Relaxed structures: Rh(111) on YAlO3(001) (orthorhombic perovskite structure)

The metal film is strained to fit the substrate, and the learned potential PET-MAD placed it. DFT then relaxed the substrate's upper half and the film's two nearest planes, with the rest of the film rigid.

The substrate's slab alone (16 Al, 48 O and 16 Y atoms), relaxed in r2SCAN+rVV10:
80
Lattice="5.3105 0 0 0 14.7242 0 0 0 28.9881" pbc="T T F"
O 4.372 0.128 5.5
O 4.373 3.552 5.5
O 4.372 7.49 5.5
O 4.373 10.914 5.5
O 2.663 5.521 6.019
O 2.663 12.883 6.019
Y 0.112 1.84 6.329
Y 5.104 5.521 6.279
Y 0.112 9.202 6.329
Y 5.104 12.883 6.279
O 2.458 1.84 6.543
Al 2.821 3.731 6.464
Al 2.821 7.311 6.464
O 2.458 9.202 6.543
Al 2.821 11.093 6.464
Al 2.821 14.673 6.464
O 1.14 3.955 7.418
O 1.14 7.088 7.418
O 1.14 11.317 7.418
O 1.14 14.45 7.418
O 3.744 3.965 8.01
O 3.743 7.078 8.011
O 3.744 11.327 8.01
O 3.743 14.44 8.011
O 5.176 1.84 8.546
O 5.176 9.202 8.546
Y 2.369 5.521 8.914
Y 2.369 12.883 8.914
Al 0.015 -0.001 8.976
Y 2.899 1.84 9.026
Al 0.015 3.682 8.976
Al 0.015 7.361 8.976
Y 2.899 9.202 9.026
Al 0.015 11.044 8.976
O 0.138 5.521 9.398
O 0.138 12.883 9.398
O 1.557 0.323 10.051
O 1.557 3.358 10.051
O 1.557 7.685 10.051
O 1.557 10.72 10.051
O 4.215 0.342 10.522
O 4.215 3.339 10.522
O 4.215 7.704 10.522
O 4.215 10.701 10.522
O 2.8 5.522 11.151
O 2.8 12.884 11.151
Y 0.246 1.84 11.54
Y 0.246 9.203 11.54
Al 2.671 0.001 11.582
Al 2.671 3.68 11.582
Y 5.026 5.522 11.642
Al 2.671 7.363 11.582
Al 2.671 11.042 11.582
Y 5.026 12.884 11.642
O 2.513 1.841 12.019
O 2.513 9.203 12.019
O 1.092 3.972 12.549
O 1.092 7.072 12.549
O 1.092 11.334 12.549
O 1.092 14.434 12.549
O 3.798 3.957 13.14
O 3.798 7.087 13.14
O 3.798 11.319 13.14
O 3.798 14.449 13.14
O 5.115 1.841 14.016
O 5.115 9.203 14.016
Al 0.168 3.734 14.096
Al 0.168 7.309 14.096
Al 0.168 11.096 14.096
Al 0.168 14.671 14.096
Y 2.77 1.841 14.232
Y 2.77 9.203 14.232
Y 2.453 5.522 14.279
Y 2.453 12.884 14.279
O 0.006 5.522 14.544
O 0.006 12.884 14.544
O 1.72 0.127 15.058
O 1.72 3.554 15.058
O 1.72 7.49 15.058
O 1.72 10.916 15.058

The strained film alone (48 Rh atoms), relaxed in r2SCAN+rVV10:
48
Lattice="5.3105 0 0 0 14.7242 0 0 0 28.9881" pbc="T T F"
Rh 0.264 2.049 17.445
Rh 2.919 2.049 17.445
Rh 1.591 4.503 17.445
Rh 4.247 4.503 17.445
Rh 0.264 6.957 17.445
Rh 2.919 6.957 17.445
Rh 1.591 9.411 17.445
Rh 4.247 9.411 17.445
Rh 0.264 11.865 17.445
Rh 2.919 11.865 17.445
Rh 1.591 14.319 17.445
Rh 4.247 14.319 17.445
Rh 0.264 0.454 19.567
Rh 2.919 0.454 19.567
Rh 1.592 2.908 19.567
Rh 4.247 2.908 19.567
Rh 0.264 5.362 19.567
Rh 2.919 5.362 19.567
Rh 1.592 7.816 19.567
Rh 4.247 7.816 19.567
Rh 0.264 10.27 19.567
Rh 2.919 10.27 19.567
Rh 1.592 12.724 19.567
Rh 4.247 12.724 19.567
Rh 1.592 1.316 21.676
Rh 4.247 1.316 21.676
Rh 0.264 3.77 21.676
Rh 2.919 3.77 21.676
Rh 1.592 6.224 21.676
Rh 4.247 6.224 21.676
Rh 0.264 8.678 21.676
Rh 2.919 8.678 21.676
Rh 1.592 11.132 21.676
Rh 4.247 11.132 21.676
Rh 0.264 13.586 21.676
Rh 2.919 13.586 21.676
Rh 0.264 2.134 23.863
Rh 2.919 2.134 23.863
Rh 1.592 4.588 23.863
Rh 4.247 4.588 23.863
Rh 0.264 7.042 23.863
Rh 2.919 7.042 23.863
Rh 1.592 9.496 23.863
Rh 4.247 9.496 23.863
Rh 0.264 11.95 23.863
Rh 2.919 11.95 23.863
Rh 1.592 14.404 23.863
Rh 4.247 14.404 23.863
